Relaxed structures from a DFT study of interstitial H in amorphous In-Ga-Zn oxide (In:Ga:Zn = 2:1:1)

They can include metastable forms and reference structures, such as a clean host or a free molecule. Learned potentials proposed many of the starting structures, and made any amorphous part.

A periodic cell (Ga18HIn36O99Zn18, charge -1), relaxed in HSE06:
172
Lattice="13.1901 0 0 0 13.1901 0 0 0 13.1901" pbc="T T T"
O 1.939 1.333 0.14
In 6.903 2.078 0.063
O 4.285 6.519 0.218
O 11.093 1.843 0.318
O 6.46 4.2 0.263
O 1.242 10.305 0.328
O 2.82 4.269 0.373
O 10.041 11.455 0.417
Ga 9.348 4.9 0.498
In 5.689 11.549 0.6
O 11.156 5.001 0.652
In 9.762 9.518 0.673
Zn 4.657 4.573 0.858
Zn 7.09 7.332 0.95
O 4.731 2.269 0.952
O 8.699 3.224 1.085
O 11.772 8.854 1.101
O 4.199 10.108 1.058
Ga 1.963 2.915 1.174
O 0.154 3.334 1.181
O 1.963 7.101 1.461
In 3.835 8.129 1.552
Zn 12.405 1.68 1.723
In 0.516 11.846 1.652
O 8.292 5.852 1.8
Zn 9.797 1.852 1.883
O 8.452 8.544 1.935
O 4.433 12.841 2.022
O 7.069 1.151 2.066
O 7.122 11.353 2.122
Ga 5.233 1.259 2.388
In 7.359 4.055 2.502
In 11.947 4.66 2.548
O 5.801 7.895 2.458
O 9.719 0.118 2.742
Zn 6.908 9.558 2.848
Ga 7.948 12.847 2.833
O 13.105 0.365 2.896
O 2.476 2.545 2.893
O 5.425 4.684 2.872
Ga 12.015 9.131 2.946
O 12.266 10.943 2.938
O 11.178 2.786 2.999
O 1.967 11.291 2.966
In 9.074 7.04 3.404
Ga 3.553 12.044 3.411
In 1.657 6.745 3.475
O 3.135 8.282 3.538
O 0.462 5.02 3.649
O 10.784 5.943 3.729
O 13.16 8.006 3.801
Zn 1.337 1.347 3.922
In 11.365 12.637 3.934
O 5.14 1.969 4.039
In 5.24 6.539 3.983
O 10.464 8.639 3.992
O 8.277 3.126 4.119
In 3.809 3.61 4.114
O 3.346 5.611 4.319
O 4.675 10.839 4.261
Zn 10.184 2.786 4.691
O 7.374 9.839 4.71
Zn 1.212 11.581 4.744
O 7.514 13.006 4.65
O 2.644 13.182 4.658
O 7.384 6.689 4.751
Ga 3.701 9.36 4.882
Zn 9.306 9.78 5.079
In 6.836 2.095 5.207
In 11.832 7.174 5.223
O 10.266 11.388 5.304
O 10.649 0.956 5.419
O 0.617 2.202 5.483
In 0.249 4.199 5.557
O 4.773 7.925 5.576
In 6.221 11.508 5.627
O 12.871 12.293 5.62
O 2.3 10.242 5.7
O 11.429 3.732 5.9
O 5.931 3.942 6.023
O 3.292 2.863 6.07
In 6.881 8.432 6.222
Zn 12.387 1.186 6.337
O 0.235 6.136 6.282
In 9.111 12.981 6.259
O 5.169 0.009 6.382
Zn 7.342 5.314 6.388
In 3.268 0.812 6.482
O 10.431 6.493 6.629
O 12.185 8.788 6.722
In 11.851 10.856 6.776
O 7.754 1.414 6.907
O 8.814 9.098 6.925
O 8.754 4.167 7.023
O 5.552 9.985 6.993
Ga 10.498 4.734 7.097
Ga 4.527 3.67 7.206
O 7.616 11.89 7.314
O 6.496 6.801 7.474
In 4.268 7.182 7.501
Zn 0.516 7.618 7.509
In 2.104 10.523 7.679
Zn 10.049 7.862 7.843
O 2.371 8.255 7.788
O 10.398 11.959 7.926
O 3.891 5.223 7.961
O 2.456 12.731 7.95
In 6.205 0.306 8.128
O 12.808 1.23 8.204
O 4.842 2.197 8.33
O 0.127 10.932 8.389
In 8.331 2.671 8.482
In 8.712 10.484 8.555
O 10.056 1.579 8.811
O 11.198 4.391 8.789
Zn 0.593 12.945 8.823
In 5.316 10.111 9.051
O 4.663 8.144 9.329
O 10.535 9.238 9.261
Zn 6.961 7.209 9.357
Ga 10.049 13.049 9.401
In 11.873 2.497 9.512
O 8.962 6.984 9.468
O 0.38 7.891 9.549
O 3.106 10.431 9.473
O 7.225 9.305 9.574
O 5.402 12.137 9.59
O 7.271 1.14 9.661
Zn 12.476 9.638 9.664
O 8.048 4.184 9.786
Zn 3.922 5.063 9.972
In 2.558 8.329 10
Ga 4.356 2.746 10.122
O 8.824 11.889 10.11
In 3.286 12.465 10.133
In 9.849 5.119 10.283
H 6.621 2.098 10.563
O 5.748 6.122 10.595
Ga 9.975 8.073 10.619
O 1.231 12.805 10.628
O 3.627 1.225 10.807
O 3.041 6.472 10.939
O 11.191 6.719 10.919
O 11.025 0.241 10.954
Ga 12.995 6.751 10.957
O 13.157 2.251 11.225
O 6.064 2.682 11.201
O 10.657 3.266 11.221
In 7.221 12.764 11.161
In 6.909 4.68 11.453
Zn 7.357 9.32 11.579
O 12.198 10.041 11.578
O 0.405 5.179 11.678
Ga 4.772 7.324 11.777
O 3.48 8.875 11.844
Ga 0.756 0.766 11.962
Ga 10.144 1.617 11.985
O 9.183 8.78 12.048
O 8.755 5.469 12.095
O 8.44 1.102 12.205
O 0.703 7.747 12.217
O 6.791 11.006 12.159
In 11.419 11.853 12.244
O 3.548 11.966 12.252
In 12.346 3.724 12.538
O 6.35 7.997 12.529
O 5.911 0.238 12.752
In 3.893 0.826 12.827
In 2.061 6.074 12.84
Ga 2.988 10.341 12.853
Ga 13.092 9.158 12.976
O 12.979 12.861 13.176
